Relaxed structures from a DFT study of CH2NH adsorbed on Sc/Si-terminated ScSi(010) (axes c < a < b)

They can include metastable forms and reference structures, such as a clean host or a free molecule. Learned potentials proposed many of the starting structures, and made any amorphous part.

A slab (CH3NSc32Si32), relaxed in rev-vdW-DF2 with the first 32 atoms held:
69
Lattice="10.8048 0 0 -0.896 10.7675 0 0 0 25" pbc="T T F"
Sc 0.619 0.673 6
Sc 6.022 0.673 6
Sc 3.096 3.365 6
Sc 8.499 3.365 6
Sc 0.171 6.057 6
Sc 5.574 6.057 6
Sc 2.648 8.749 6
Sc 8.051 8.749 6
Si 3.321 0.673 6.562
Si 8.723 0.673 6.562
Si 0.395 3.365 6.562
Si 5.798 3.365 6.562
Si 2.873 6.057 6.562
Si 8.275 6.057 6.562
Si -0.053 8.749 6.562
Si 5.35 8.749 6.562
Si 4.559 2.019 8.182
Si 9.961 2.019 8.182
Si 1.634 4.711 8.182
Si 7.036 4.711 8.182
Si 4.111 7.403 8.182
Si 9.514 7.403 8.182
Si 1.186 10.095 8.182
Si 6.588 10.095 8.182
Sc 1.858 2.019 8.744
Sc 7.26 2.019 8.744
Sc 4.335 4.711 8.744
Sc 9.738 4.711 8.744
Sc 1.41 7.403 8.744
Sc 6.812 7.403 8.744
Sc 3.887 10.095 8.744
Sc 9.289 10.095 8.744
Sc 4.572 2.008 10.923
Sc 1.631 4.708 10.943
Sc 7.033 4.71 10.934
Sc 9.502 7.415 10.923
Sc 1.185 10.091 10.934
Sc 6.588 10.095 10.938
Sc 9.972 2.03 10.956
Sc 4.102 7.393 10.95
Si 1.862 2.014 11.498
Si 7.276 2.021 11.505
Si 4.338 4.707 11.499
Si 9.732 4.715 11.497
Si 1.406 7.406 11.499
Si 6.794 7.399 11.502
Si 3.885 10.076 11.502
Si 9.29 10.11 11.505
Si 3.147 3.315 13.072
Si 0.117 6.103 13.071
Si 0.624 0.698 13.171
Si 6.031 0.662 13.161
Si 8.523 3.372 13.171
Si 5.539 6.051 13.157
Si 2.645 8.714 13.156
Si 8.039 8.758 13.161
Sc 3.334 0.651 13.57
Sc 8.728 0.679 13.595
Sc 5.813 3.353 13.58
Sc 8.252 6.069 13.57
Sc 5.341 8.739 13.595
Sc -0.066 8.763 13.58
Sc 0.511 3.491 13.75
Sc 2.72 5.892 13.909
C 1.46 4.526 15.483
H 1.729 3.465 15.779
H 0.379 4.705 15.774
N 2.381 5.531 15.853
H 2.534 5.702 16.847

A slab (CH3NSc32Si32), relaxed in rev-vdW-DF2 with the first 32 atoms held:
69
Lattice="10.8048 0 0 -0.896 10.7675 0 0 0 25" pbc="T T F"
Sc 0.619 0.673 6
Sc 6.022 0.673 6
Sc 3.096 3.365 6
Sc 8.499 3.365 6
Sc 0.171 6.057 6
Sc 5.574 6.057 6
Sc 2.648 8.749 6
Sc 8.051 8.749 6
Si 3.321 0.673 6.562
Si 8.723 0.673 6.562
Si 0.395 3.365 6.562
Si 5.798 3.365 6.562
Si 2.873 6.057 6.562
Si 8.275 6.057 6.562
Si -0.053 8.749 6.562
Si 5.35 8.749 6.562
Si 4.559 2.019 8.182
Si 9.961 2.019 8.182
Si 1.634 4.711 8.182
Si 7.036 4.711 8.182
Si 4.111 7.403 8.182
Si 9.514 7.403 8.182
Si 1.186 10.095 8.182
Si 6.588 10.095 8.182
Sc 1.858 2.019 8.744
Sc 7.26 2.019 8.744
Sc 4.335 4.711 8.744
Sc 9.738 4.711 8.744
Sc 1.41 7.403 8.744
Sc 6.812 7.403 8.744
Sc 3.887 10.095 8.744
Sc 9.289 10.095 8.744
Sc 4.543 2.034 10.922
Sc 1.637 4.71 10.939
Sc 7.038 4.715 10.936
Sc 9.526 7.389 10.921
Sc 1.186 10.096 10.935
Sc 6.589 10.095 10.944
Sc 9.954 2.007 10.955
Sc 4.121 7.411 10.952
Si 1.84 2.015 11.509
Si 7.26 2.026 11.489
Si 4.337 4.73 11.506
Si 9.74 4.691 11.502
Si 1.432 7.407 11.502
Si 6.813 7.399 11.498
Si 3.881 10.095 11.496
Si 9.298 10.092 11.495
Si 5.963 0.741 13.047
Si 8.113 8.692 13.058
Si 0.578 0.663 13.177
Si 8.492 3.33 13.171
Si 3.084 3.376 13.164
Si 0.188 6.045 13.156
Si 5.581 6.102 13.171
Si 2.679 8.757 13.157
Sc 3.298 0.681 13.582
Sc 0.386 3.355 13.597
Sc 5.785 3.394 13.571
Sc 8.296 6.037 13.568
Sc 2.884 6.071 13.601
Sc -0.031 8.732 13.57
Sc 8.564 0.525 13.804
Sc 5.488 8.932 13.862
N 6.776 10.172 15.382
H 7.526 9.534 15.685
C 5.548 9.768 15.989
H 4.855 10.592 16.201
H 5.643 9.079 16.84

A slab (CH3NSc32Si32), relaxed in rev-vdW-DF2 with the first 32 atoms held:
69
Lattice="10.8048 0 0 -0.896 10.7675 0 0 0 25" pbc="T T F"
Sc 0.619 0.673 6
Sc 6.022 0.673 6
Sc 3.096 3.365 6
Sc 8.499 3.365 6
Sc 0.171 6.057 6
Sc 5.574 6.057 6
Sc 2.648 8.749 6
Sc 8.051 8.749 6
Si 3.321 0.673 6.562
Si 8.723 0.673 6.562
Si 0.395 3.365 6.562
Si 5.798 3.365 6.562
Si 2.873 6.057 6.562
Si 8.275 6.057 6.562
Si -0.053 8.749 6.562
Si 5.35 8.749 6.562
Si 4.559 2.019 8.182
Si 9.961 2.019 8.182
Si 1.634 4.711 8.182
Si 7.036 4.711 8.182
Si 4.111 7.403 8.182
Si 9.514 7.403 8.182
Si 1.186 10.095 8.182
Si 6.588 10.095 8.182
Sc 1.858 2.019 8.744
Sc 7.26 2.019 8.744
Sc 4.335 4.711 8.744
Sc 9.738 4.711 8.744
Sc 1.41 7.403 8.744
Sc 6.812 7.403 8.744
Sc 3.887 10.095 8.744
Sc 9.289 10.095 8.744
Sc 4.559 2.019 10.945
Sc 9.958 2.017 10.936
Sc 1.618 4.726 10.922
Sc 4.11 7.404 10.934
Sc 9.515 7.401 10.939
Sc 6.603 10.084 10.921
Sc 7.029 4.702 10.952
Sc 1.198 10.104 10.955
Si 1.851 2.019 11.489
Si 7.264 2.019 11.498
Si 4.334 4.719 11.495
Si 9.718 4.708 11.506
Si 1.412 7.421 11.508
Si 6.81 7.381 11.502
Si 3.89 10.088 11.495
Si 9.31 10.094 11.502
Si 3.023 3.419 13.045
Si 6.083 0.617 13.059
Si 0.653 0.684 13.171
Si 8.454 3.355 13.171
Si 5.568 6.028 13.156
Si 0.159 6.069 13.164
Si 8.064 8.733 13.157
Si 2.655 8.792 13.177
Sc 8.745 0.654 13.568
Sc 0.365 3.376 13.571
Sc 8.261 6.044 13.602
Sc 2.862 6.079 13.581
Sc 5.368 8.73 13.57
Sc -0.044 8.76 13.597
Sc 3.454 0.846 13.805
Sc 5.627 3.215 13.861
N 4.494 1.831 15.383
H 5.19 1.136 15.691
C 4.795 3.089 15.987
H 3.916 3.714 16.19
H 5.484 3.054 16.843

A slab (CH3NSc32Si32), relaxed in rev-vdW-DF2 with the first 32 atoms held:
69
Lattice="10.8048 0 0 -0.896 10.7675 0 0 0 25" pbc="T T F"
Sc 0.619 0.673 6
Sc 6.022 0.673 6
Sc 3.096 3.365 6
Sc 8.499 3.365 6
Sc 0.171 6.057 6
Sc 5.574 6.057 6
Sc 2.648 8.749 6
Sc 8.051 8.749 6
Si 3.321 0.673 6.562
Si 8.723 0.673 6.562
Si 0.395 3.365 6.562
Si 5.798 3.365 6.562
Si 2.873 6.057 6.562
Si 8.275 6.057 6.562
Si -0.053 8.749 6.562
Si 5.35 8.749 6.562
Si 4.559 2.019 8.182
Si 9.961 2.019 8.182
Si 1.634 4.711 8.182
Si 7.036 4.711 8.182
Si 4.111 7.403 8.182
Si 9.514 7.403 8.182
Si 1.186 10.095 8.182
Si 6.588 10.095 8.182
Sc 1.858 2.019 8.744
Sc 7.26 2.019 8.744
Sc 4.335 4.711 8.744
Sc 9.738 4.711 8.744
Sc 1.41 7.403 8.744
Sc 6.812 7.403 8.744
Sc 3.887 10.095 8.744
Sc 9.289 10.095 8.744
Sc 4.598 2.017 10.941
Sc 9.977 2.034 10.93
Sc 1.633 4.746 10.935
Sc 7.042 4.672 10.941
Sc 4.076 7.402 10.935
Sc 9.498 7.395 10.936
Sc 1.192 10.111 10.936
Sc 6.575 10.078 10.93
Si 1.883 2.046 11.449
Si 6.787 7.376 11.449
Si 7.294 1.989 11.546
Si 4.338 4.709 11.486
Si 9.738 4.713 11.514
Si 1.382 7.429 11.538
Si 3.885 10.095 11.514
Si 9.284 10.1 11.504
Si 0.686 0.756 13.056
Si 3.105 3.369 13.144
Si 5.571 6.049 13.145
Si 7.975 8.675 13.056
Si 6.048 0.659 13.195
Si 8.516 3.34 13.195
Si 0.161 6.087 13.175
Si 2.617 8.757 13.176
Sc 3.324 0.684 13.584
Sc 0.416 3.385 13.571
Sc 5.795 3.368 13.584
Sc 2.883 6.047 13.579
Sc 8.265 6.053 13.584
Sc 5.332 8.728 13.572
Sc 8.841 0.565 13.732
Sc -0.197 8.881 13.821
C 9.11 10.264 15.332
H 10.187 0.581 15.619
H 8.038 9.999 15.609
N -0.71 9.347 15.725
H -0.546 9.216 16.724

A slab (CH3NSc32Si32), relaxed in rev-vdW-DF2 with the first 32 atoms held:
69
Lattice="10.8048 0 0 -0.896 10.7675 0 0 0 25" pbc="T T F"
Sc 0.619 0.673 6
Sc 6.022 0.673 6
Sc 3.096 3.365 6
Sc 8.499 3.365 6
Sc 0.171 6.057 6
Sc 5.574 6.057 6
Sc 2.648 8.749 6
Sc 8.051 8.749 6
Si 3.321 0.673 6.562
Si 8.723 0.673 6.562
Si 0.395 3.365 6.562
Si 5.798 3.365 6.562
Si 2.873 6.057 6.562
Si 8.275 6.057 6.562
Si -0.053 8.749 6.562
Si 5.35 8.749 6.562
Si 4.559 2.019 8.182
Si 9.961 2.019 8.182
Si 1.634 4.711 8.182
Si 7.036 4.711 8.182
Si 4.111 7.403 8.182
Si 9.514 7.403 8.182
Si 1.186 10.095 8.182
Si 6.588 10.095 8.182
Sc 1.858 2.019 8.744
Sc 7.26 2.019 8.744
Sc 4.335 4.711 8.744
Sc 9.738 4.711 8.744
Sc 1.41 7.403 8.744
Sc 6.812 7.403 8.744
Sc 3.887 10.095 8.744
Sc 9.289 10.095 8.744
Sc 9.97 1.984 10.945
Sc 4.56 2.058 10.936
Sc 1.615 4.696 10.928
Sc 6.998 4.713 10.939
Sc 9.498 7.391 10.921
Sc 1.203 10.099 10.944
Sc 6.632 10.097 10.938
Sc 4.109 7.414 10.951
Si 9.702 4.678 11.434
Si 3.919 10.126 11.449
Si 1.861 2.017 11.517
Si 7.265 2.02 11.487
Si 4.303 4.738 11.539
Si 1.404 7.404 11.502
Si 6.808 7.404 11.513
Si 9.326 10.069 11.541
Si 0.08 5.983 13.014
Si 6.035 0.684 13.142
Si 8.499 3.36 13.148
Si 2.736 8.831 13.065
Si 0.643 0.633 13.203
Si 3.085 3.4 13.169
Si 5.53 6.071 13.193
Si 8.095 8.734 13.181
Sc 3.346 0.695 13.571
Sc 8.723 0.68 13.583
Sc 0.392 3.365 13.585
Sc 5.808 3.36 13.58
Sc 8.252 6.039 13.568
Sc 5.377 8.772 13.572
Sc 2.694 6.171 13.8
Sc 0.089 8.579 13.775
N 1.31 7.588 15.271
H 1.966 8.317 15.587
C 1.672 6.356 15.873
H 0.835 5.68 16.079
H 2.38 6.421 16.712
